Relaxed surfaces of Zr3Si2As4 (Pmm2)

Miller indices refer to the conventional cell with roughly a = 3.6 Å, b = 10.9 Å, c = 8.3 Å. A slab's termination, or an adsorbate's site, needn't be the most stable one. Unless it was free, the lattice is the bulk crystal's, which may come from another functional.

A (001) slab (16 As, 8 Si and 12 Zr atoms), relaxed in RPBE with the first 18 atoms held:
36
Lattice="3.6733 0 0 0 11.048 0 0 0 29.8352" pbc="T T F"
As 1.837 5.524 6.325
As 1.837 1.858 6.391
As 1.837 9.19 6.391
Zr 0 0 7.272
Zr 0 3.694 7.31
Zr 0 7.354 7.31
Si 1.837 0 9.489
Si 0 1.728 9.503
As 1.837 3.662 9.518
Si 0 5.524 9.511
As 1.837 7.386 9.518
Si 0 9.32 9.503
Zr 1.837 1.835 11.68
Zr 1.837 5.524 11.688
Zr 1.837 9.213 11.68
As 0 0 12.685
As 0 3.68 12.734
As 0 7.368 12.734
As 1.837 1.836 14.622
As 1.837 5.524 14.603
As 1.837 9.212 14.622
Zr 0 0 15.65
Zr 0 3.675 15.655
Zr 0 7.373 15.655
Si 1.837 0 17.83
Si 0 1.731 17.841
As 1.837 3.667 17.825
Si 0 5.524 17.825
As 1.837 7.381 17.825
Si 0 9.317 17.841
Zr 1.837 1.856 20.043
Zr 1.837 5.524 20.033
Zr 1.837 9.192 20.043
As 0 0 20.906
As 0 3.693 21.001
As 0 7.355 21.001

A (001) slab with H added as an adsorbate (32 As, 1 H, 16 Si and 24 Zr atoms), relaxed in RPBE with the first 36 atoms held:
73
Lattice="7.3466 0 0 0 11.048 0 0 0 29.8352" pbc="T T F"
As 1.837 5.524 6.325
As 5.51 5.524 6.325
As 1.837 1.858 6.391
As 5.51 1.858 6.391
As 1.837 9.19 6.391
As 5.51 9.19 6.391
Zr 0 0 7.272
Zr 3.673 0 7.272
Zr 0 3.694 7.31
Zr 3.673 3.694 7.31
Zr 0 7.354 7.31
Zr 3.673 7.354 7.31
Si 1.837 0 9.489
Si 5.51 0 9.489
Si 0 1.728 9.503
Si 3.673 1.728 9.503
As 1.837 3.662 9.518
As 5.51 3.662 9.518
Si 0 5.524 9.511
Si 3.673 5.524 9.511
As 1.837 7.386 9.518
As 5.51 7.386 9.518
Si 0 9.32 9.503
Si 3.673 9.32 9.503
Zr 1.837 1.835 11.68
Zr 5.51 1.835 11.68
Zr 1.837 5.524 11.688
Zr 5.51 5.524 11.688
Zr 1.837 9.213 11.68
Zr 5.51 9.213 11.68
As 0 0 12.685
As 3.673 0 12.685
As 0 3.68 12.734
As 3.673 3.68 12.734
As 0 7.368 12.734
As 3.673 7.368 12.734
As 1.838 1.837 14.618
As 5.508 1.837 14.618
As 1.839 5.52 14.599
As 5.508 5.52 14.599
As 1.837 9.208 14.618
As 5.509 9.208 14.618
Zr 0 0 15.644
Zr 0 3.674 15.648
Zr 0 7.368 15.65
Zr 3.673 11.045 15.642
Zr 3.673 3.673 15.658
Zr 3.673 7.37 15.651
Si 1.836 -0.001 17.824
Si 5.51 -0.001 17.824
Si 0 1.723 17.837
Si 3.673 1.723 17.835
As 1.829 3.667 17.828
As 5.518 3.667 17.828
Si 0 5.528 17.82
Si 3.673 5.525 17.823
As 1.836 7.38 17.821
As 5.51 7.38 17.821
Si 0 9.316 17.839
Si 3.673 9.321 17.842
Zr 1.862 1.82 20.033
Zr 5.485 1.82 20.033
Zr 1.862 5.554 20.028
Zr 5.484 5.554 20.028
Zr 1.835 9.197 20.038
Zr 5.512 9.197 20.038
As 0 0.013 20.908
As 3.673 11.034 20.938
As 0 3.692 21.049
As 3.673 3.691 21.006
As 0 7.341 21
As 3.673 7.366 21.016
H 0 3.7 22.575

A (001) slab with H added as an adsorbate (32 As, 1 H, 16 Si and 24 Zr atoms), relaxed in RPBE with the first 36 atoms held:
73
Lattice="7.3466 0 0 0 11.048 0 0 0 29.8352" pbc="T T F"
As 0 3.691 6.34
As 3.673 3.691 6.34
As 0 7.357 6.34
As 3.673 7.357 6.34
As 0 0 6.436
As 3.673 0 6.436
Zr 1.837 1.855 7.301
Zr 5.51 1.855 7.301
Zr 1.837 5.524 7.307
Zr 5.51 5.524 7.307
Zr 1.837 9.193 7.301
Zr 5.51 9.193 7.301
Si 1.837 0 9.519
Si 5.51 0 9.519
Si 0 1.729 9.505
Si 3.673 1.729 9.505
As 1.837 3.667 9.516
As 5.51 3.667 9.516
Si 0 5.524 9.514
Si 3.673 5.524 9.514
As 1.837 7.381 9.516
As 5.51 7.381 9.516
Si 0 9.319 9.505
Si 3.673 9.319 9.505
Zr 0 0 11.705
Zr 3.673 0 11.705
Zr 0 3.677 11.683
Zr 3.673 3.677 11.683
Zr 0 7.371 11.683
Zr 3.673 7.371 11.683
As 1.837 1.843 12.723
As 5.51 1.843 12.723
As 1.837 5.524 12.734
As 5.51 5.524 12.734
As 1.837 9.205 12.723
As 5.51 9.205 12.723
As 0.002 3.679 14.605
As 3.672 3.679 14.605
As 3.675 7.373 14.608
As 7.346 7.373 14.608
As 0.001 0 14.657
As 3.673 0 14.657
Zr 1.837 5.529 15.648
Zr 1.837 1.834 15.667
Zr 5.51 1.837 15.655
Zr 5.51 5.522 15.651
Zr 1.837 9.214 15.661
Zr 5.51 9.218 15.667
Si 3.677 1.728 17.844
Si 7.343 1.728 17.844
As 1.837 3.671 17.822
As 5.51 3.655 17.833
Si 0 5.528 17.834
Si 3.674 5.528 17.834
As 1.837 7.388 17.836
As 5.51 7.386 17.828
Si 0.001 9.324 17.844
Si 3.673 9.324 17.844
Si 5.51 0.007 17.858
Si 1.837 11.046 17.853
Zr 0.022 3.717 20.028
Zr 3.652 3.717 20.028
Zr 0.005 7.362 20.035
Zr 3.669 7.361 20.035
Zr 0.019 11.026 20.067
Zr 3.655 11.026 20.067
As 1.837 1.86 20.938
As 5.51 9.204 20.943
As 1.837 5.527 21.025
As 5.51 5.519 21.011
As 1.837 9.188 21.018
As 5.511 1.857 21.074
H 5.51 1.889 22.602
